Relaxed structures: Pbcn CaNb2O6(100) on P63mc ZnO(11-20)

1 cell of CaNb2O6(100) on 1 of ZnO(11-20), with [001] along [0001]; the film is strained by −0.1% and −2.4% in the plane and +1.1% along its normal. The learned potential PET-MAD placed the film on the substrate, for up to three pairs of terminations. DFT then relaxed up to 6 Å on each side of the interface, with the rest of the substrate held and the rest of the film rigid, and the same atoms of each slab alone.

The interface (6 Ca, 12 Nb, 64 O and 28 Zn atoms), relaxed in r2SCAN+rVV10:
110
Lattice="5.2019 0 0 0 5.5981 0 0 0 57.6" pbc="T T F"
O 3.242 0.98 6.696
O 0.642 4.628 6.699
Zn 5.065 0.711 6.942
Zn 2.465 4.895 6.944
O 0.631 1.843 8.318
Zn 2.601 1.911 8.267
Zn 0 3.692 8.265
O 3.232 3.761 8.317
O 3.218 0.95 9.914
Zn 5.193 0.916 9.948
O 0.618 4.651 9.915
Zn 2.592 4.683 9.95
O 0.627 1.866 11.537
Zn 2.603 1.866 11.537
Zn 0.002 3.732 11.537
O 3.228 3.732 11.537
Zn 0.002 0.933 13.153
O 3.228 0.933 13.153
O 0.627 4.665 13.153
Zn 2.603 4.665 13.153
O 0.627 1.866 14.769
Zn 2.603 1.866 14.769
Zn 0.002 3.732 14.769
O 3.228 3.732 14.769
Zn 0.002 0.933 16.385
O 3.228 0.933 16.385
O 0.627 4.665 16.385
Zn 2.603 4.665 16.385
O 0.627 1.866 18.001
Zn 2.603 1.866 18.001
Zn 0.002 3.732 18.001
O 3.228 3.732 18.001
Zn 0.002 0.933 19.617
O 3.228 0.933 19.617
O 0.627 4.665 19.617
Zn 2.603 4.665 19.617
O 0.627 1.866 21.233
Zn 2.603 1.866 21.233
Zn 0.002 3.732 21.233
O 3.228 3.732 21.233
O 3.228 0.933 22.841
Zn 2.579 4.678 22.805
Zn 0.006 0.934 22.86
O 0.614 4.658 22.869
Zn 2.564 1.898 24.392
O 3.262 3.734 24.381
O 0.589 1.861 24.498
Zn 0.035 3.757 24.568
Zn 2.643 4.777 25.875
Zn 5.052 0.862 26.085
O 3.086 1.06 26.119
O 0.699 4.688 26.147
Zn 2.024 2.419 27.168
O 3.144 3.834 27.555
O 0.442 1.665 27.75
Ca 1.695 5.346 28.634
Zn 4.453 2.975 28.711
O 0.838 3.583 29.828
O 3.537 4.825 30.03
O 3.208 1.963 30.067
O 0.667 0.878 30.337
Nb 4.194 0.437 31.145
Nb 1.616 2.497 31.075
O 2.518 0.794 32.308
O 5.114 2.274 32.273
O 2.472 3.539 32.468
O 5.073 5.039 32.555
Nb 4.175 3.22 33.67
Nb 1.574 5.347 33.672
O 0.464 3.904 34.676
O 3.066 4.656 34.678
O 1.013 0.976 34.829
O 3.614 1.986 34.833
Ca 4.446 0.21 36.174
Ca 1.842 2.753 36.174
O 2.675 0.978 37.521
O 0.074 1.988 37.514
O 3.221 3.903 37.673
O 0.622 4.659 37.67
Nb 4.707 3.211 38.679
Nb 2.107 5.347 38.677
O 1.185 3.532 39.852
O 3.791 5.024 39.854
O 1.188 0.734 40.072
O 3.788 2.224 40.068
Nb 4.709 0.411 41.246
Nb 2.106 2.549 41.245
O 3.223 1.104 42.251
O 0.623 1.859 42.252
O 2.675 3.773 42.407
O 0.076 4.787 42.409
Ca 4.445 3.008 43.75
Ca 1.848 5.553 43.751
O 1.014 3.78 45.094
O 3.616 4.781 45.097
O 0.463 1.109 45.244
O 3.062 1.853 45.242
Nb 4.178 0.418 46.25
Nb 1.571 2.538 46.248
O 2.491 0.716 47.403
O 5.081 2.225 47.441
O 5.088 5.019 47.632
O 2.474 3.484 47.681
Nb 1.584 5.302 48.78
Nb 4.175 3.182 48.873
O 3.08 4.671 49.788
O 1.096 0.963 49.941
O 0.395 3.979 49.877
O 3.678 1.976 50.075
Ca 4.533 0.179 50.905

The strained slab of Pbcn CaNb2O6(100) alone (6 Ca, 12 Nb and 36 O atoms), relaxed in r2SCAN+rVV10:
54
Lattice="5.2019 0 0 0 5.5981 0 0 0 35.84" pbc="T T F"
Ca 1.933 5.562 6.997
O 1.056 3.771 7.806
O 2.991 1.767 8
O 3.691 4.776 7.955
O 0.474 1.08 8.085
Nb 1.564 2.568 9.009
Nb 4.18 0.45 9.104
O 2.489 0.731 10.249
O 5.08 2.261 10.207
O 2.483 3.522 10.437
O 5.096 5.038 10.479
Nb 4.166 3.212 11.632
Nb 1.572 5.331 11.632
O 0.464 3.891 12.634
O 3.066 4.643 12.636
O 1.013 0.963 12.787
O 3.613 1.973 12.791
Ca 4.446 0.197 14.132
Ca 1.841 2.74 14.132
O 2.674 0.965 15.479
O 0.074 1.976 15.472
O 3.221 3.89 15.631
O 0.621 4.646 15.628
Nb 4.706 3.198 16.637
Nb 2.106 5.334 16.635
O 1.185 3.519 17.81
O 3.79 5.011 17.812
O 1.188 0.721 18.03
O 3.787 2.212 18.026
Nb 4.708 0.398 19.204
Nb 2.106 2.536 19.203
O 3.223 1.091 20.209
O 0.622 1.846 20.21
O 2.675 3.76 20.365
O 0.076 4.774 20.367
Ca 4.444 2.995 21.708
Ca 1.848 5.54 21.709
O 1.013 3.767 23.052
O 3.616 4.768 23.055
O 0.463 1.096 23.202
O 3.062 1.841 23.2
Nb 4.178 0.405 24.208
Nb 1.57 2.525 24.206
O 2.491 0.703 25.361
O 5.081 2.212 25.399
O 2.473 3.471 25.639
O 5.088 5.006 25.59
Nb 1.583 5.289 26.738
Nb 4.174 3.169 26.831
O 3.079 4.659 27.746
O 0.394 3.966 27.835
O 1.096 0.95 27.899
O 3.677 1.964 28.033
Ca 4.533 0.167 28.863
